Relaxed structures: Pnma CaTiO3(010) on Fm-3m BaO(100)

1 cell of CaTiO3(010) on 2 of BaO(100), with [100] along [001]; the film is strained by +2.9% and +1.3% in the plane and −1.0% along its normal. The learned potential PET-MAD placed the film on the substrate, for up to three pairs of terminations. DFT then relaxed up to 6 Å on each side of the interface, with the rest of the substrate held and the rest of the film rigid, and the same atoms of each slab alone.

The interface (14 Ba, 10 Ca, 44 O and 10 Ti atoms), relaxed in r2SCAN+rVV10:
78
Lattice="3.9007 3.9007 0 -3.9007 3.9007 0 0 0 50.4" pbc="T T F"
Ba -0.001 3.9 7.478
Ba 3.9 3.9 7.478
O -1.955 5.843 7.617
O 1.946 5.843 7.617
O -0.007 3.905 10.15
O 3.893 3.905 10.15
Ba -1.947 1.954 10.208
Ba 1.953 1.954 10.208
Ba 0 0 12.988
O -1.95 1.95 12.988
O 1.95 1.95 12.988
Ba 0 3.901 12.988
O 0 0 15.746
Ba -1.95 1.95 15.746
Ba 1.95 1.95 15.746
O 0 3.901 15.746
Ba 0 0 18.505
O -1.95 1.95 18.505
O 1.95 1.95 18.505
Ba 0 3.901 18.505
O -0.012 0.026 21.233
O 0.02 3.893 21.234
Ba -1.952 1.954 21.256
Ba -1.945 5.847 21.256
Ba 0.003 0.006 24.041
Ba 0.006 3.903 24.042
O -1.887 5.774 24.013
O 1.872 5.913 24.014
O -0.015 1.903 25.884
O 1.903 3.886 25.885
Ti -1.903 1.975 26
Ti 1.974 1.999 26
O -1.925 3.885 26.199
O -0.016 5.877 26.201
Ca 0.072 0.094 27.876
O 1.637 2.15 27.905
Ca 0.092 3.971 27.877
O 2.151 5.541 27.905
O -1.637 3.911 29.488
O 0.009 6.167 29.489
Ti -2.017 5.741 29.782
Ti 1.839 5.787 29.782
O 0.017 1.633 30.064
O 1.631 3.919 30.063
O -2.193 2.315 31.656
Ca -0.142 3.711 31.656
Ca 3.709 3.76 31.655
O -1.589 5.606 31.655
O -0.018 1.657 33.237
O 1.653 3.889 33.236
Ti 1.934 1.939 33.541
Ti 1.933 5.84 33.541
O -1.688 3.892 33.846
O -0.016 6.123 33.844
O 1.554 2.174 35.426
Ca -3.743 4.018 35.426
Ca 0.107 4.066 35.426
O 2.159 5.465 35.426
O -1.688 3.892 37.007
O -0.016 6.123 37.008
Ti 1.933 1.938 37.312
Ti 1.933 5.839 37.312
O -0.018 1.657 37.616
O 1.653 3.889 37.618
Ca -0.141 3.735 39.132
Ca 3.734 3.763 39.131
O -2.204 2.31 39.175
O -1.598 5.604 39.176
O -0.051 1.616 40.779
O 1.61 3.858 40.78
Ti -1.892 2.007 41.119
Ti 2.01 2.009 41.121
O -1.655 3.88 41.374
O -0.029 6.156 41.374
Ca 0.11 0.28 42.687
Ca 0.275 4.008 42.685
O 1.536 2.108 42.928
O 2.102 5.446 42.929

The strained slab of Pnma CaTiO3(010) alone (10 Ca, 30 O and 10 Ti atoms), relaxed in r2SCAN+rVV10:
50
Lattice="3.9007 3.9007 0 -3.9007 3.9007 0 0 0 30.24" pbc="T T F"
O -0.038 1.752 6.556
O 1.752 3.864 6.55
Ti -1.811 1.944 6.88
Ti 1.944 2.092 6.879
O -1.878 3.815 7.043
O -0.086 5.925 7.042
Ca -3.763 3.931 8.491
Ca 0.029 4.04 8.488
O 1.575 2.215 8.664
O 2.21 5.473 8.664
O -1.669 3.927 10.218
O 0.026 6.134 10.221
Ti -2.036 5.733 10.564
Ti 1.831 5.766 10.564
O 0.028 1.682 10.874
O 1.681 3.93 10.876
O -2.188 2.32 12.415
Ca -0.136 3.715 12.415
Ca 3.715 3.765 12.414
O -1.583 5.611 12.415
O -0.013 1.661 13.996
O 1.658 3.893 13.995
Ti 1.94 1.944 14.3
Ti 1.939 5.844 14.3
O -1.683 3.897 14.605
O -0.01 6.128 14.603
O 1.559 2.178 16.186
Ca -3.738 4.023 16.185
Ca 0.112 4.071 16.185
O 2.164 5.469 16.186
O -1.683 3.896 17.766
O -0.01 6.127 17.767
Ti 1.939 1.943 18.071
Ti 1.938 5.843 18.072
O -0.012 1.661 18.375
O 1.658 3.893 18.378
O -2.198 2.315 19.934
Ca -0.136 3.74 19.891
Ca 3.739 3.767 19.89
O -1.593 5.609 19.935
O -0.046 1.621 21.538
O 1.615 3.863 21.539
Ti -1.887 2.011 21.878
Ti -1.885 5.915 21.88
O -1.65 3.884 22.133
O -0.023 6.16 22.134
Ca 0.115 0.284 23.447
Ca 0.281 4.013 23.444
O 1.541 2.112 23.687
O 2.107 5.45 23.688

The interface (14 Ba, 10 Ca, 44 O and 10 Ti atoms), relaxed in r2SCAN+rVV10:
78
Lattice="3.9007 3.9007 0 -3.9007 3.9007 0 0 0 50.4" pbc="T T F"
Ba -0.001 3.9 7.153
Ba 3.9 3.9 7.153
O -1.955 5.843 7.291
O 1.946 5.843 7.291
O -0.007 3.905 9.825
O 3.893 3.905 9.825
Ba -1.947 1.954 9.883
Ba 1.953 1.954 9.883
Ba 0 0 12.663
O -1.95 1.95 12.663
O 1.95 1.95 12.663
Ba 0 3.901 12.663
O 0 0 15.421
Ba -1.95 1.95 15.421
Ba 1.95 1.95 15.421
O 0 3.901 15.421
Ba 0 0 18.179
O -1.95 1.95 18.179
O 1.95 1.95 18.179
Ba 0 3.901 18.179
Ba -1.938 1.952 20.942
Ba 1.955 1.959 20.944
O -0.039 3.907 20.892
O 0.003 7.765 20.892
Ba -3.858 3.925 23.672
Ba 0.028 3.939 23.672
O -1.88 1.88 23.813
O 1.884 2.019 23.813
O -0.532 3.957 26.117
O 0.059 7.267 26.117
Ca -1.926 2.066 26.252
Ca -1.831 5.874 26.251
O 0.175 1.8 27.653
O 1.803 4.072 27.653
Ti -0.06 3.858 27.952
Ti -0.042 7.742 27.952
O -2.109 3.468 28.286
O -0.431 5.689 28.286
O 0.244 3.523 29.862
O 3.526 4.144 29.862
Ca -2.195 5.568 29.899
Ca 1.67 5.603 29.9
O -2.079 3.489 31.43
O -0.408 5.72 31.428
Ti -0.127 3.771 31.734
Ti -0.128 7.671 31.734
O 0.151 1.823 32.039
O 1.824 4.054 32.036
Ca -1.903 1.949 33.619
Ca 1.946 1.997 33.618
O -0.507 4.005 33.619
O 0.098 7.296 33.619
O 0.152 1.823 35.199
O 1.824 4.054 35.201
Ti -0.128 3.77 35.505
Ti -0.128 7.671 35.505
O -2.079 3.488 35.808
O -0.408 5.72 35.811
O 0.251 3.537 37.39
O 3.547 4.147 37.39
Ca -2.203 5.543 37.39
Ca 1.648 5.592 37.39
O -2.038 3.508 38.932
O -0.387 5.758 38.928
Ti -0.2 3.657 39.235
Ti 3.664 3.693 39.236
O 0.167 1.855 39.58
O 1.861 4.065 39.576
O -0.494 4.036 41.137
O 0.132 7.294 41.137
Ca 1.867 1.972 41.308
Ca 1.976 5.762 41.304
O -0.033 1.741 42.761
O 1.749 3.863 42.764
Ti -0.123 3.923 42.921
Ti 0.025 7.673 42.92
O -2.104 3.567 43.245
O -0.328 5.691 43.252

The strained slab of Pnma CaTiO3(010) alone (10 Ca, 30 O and 10 Ti atoms), relaxed in r2SCAN+rVV10:
50
Lattice="3.9007 3.9007 0 -3.9007 3.9007 0 0 0 30.24" pbc="T T F"
O -0.526 3.95 6.551
O 0.052 7.273 6.551
Ca -1.947 2.123 6.79
Ca -1.775 5.851 6.791
O 0.206 1.818 8.101
O 1.82 4.105 8.101
Ti -0.047 3.85 8.361
Ti -0.046 7.749 8.362
O -2.106 3.445 8.707
O -0.453 5.694 8.707
O 0.248 3.537 10.297
O 3.54 4.149 10.297
Ca -2.202 5.565 10.354
Ca 1.669 5.597 10.355
O -2.075 3.493 11.865
O -0.404 5.725 11.864
Ti -0.122 3.775 12.169
Ti -0.123 7.675 12.169
O 0.156 1.827 12.474
O 1.828 4.059 12.471
Ca -1.899 1.954 14.054
Ca 1.951 2.001 14.053
O -0.503 4.01 14.054
O 0.102 7.301 14.054
O 0.156 1.827 15.635
O 1.828 4.058 15.636
Ti -0.123 3.774 15.94
Ti -0.124 7.675 15.94
O -2.074 3.493 16.244
O -0.404 5.724 16.246
O 0.256 3.541 17.825
O 3.551 4.151 17.825
Ca -2.198 5.547 17.825
Ca 1.653 5.596 17.825
O -2.034 3.512 19.368
O -0.382 5.762 19.364
Ti -0.196 3.661 19.671
Ti 3.669 3.697 19.671
O 0.172 1.859 20.015
O 1.865 4.069 20.011
O -0.489 4.04 21.572
O 0.137 7.298 21.572
Ca 1.872 1.976 21.743
Ca 1.98 5.767 21.739
O -0.028 1.745 23.197
O 1.753 3.867 23.199
Ti -0.119 3.927 23.356
Ti 0.029 7.678 23.355
O -2.1 3.571 23.68
O -0.324 5.695 23.687
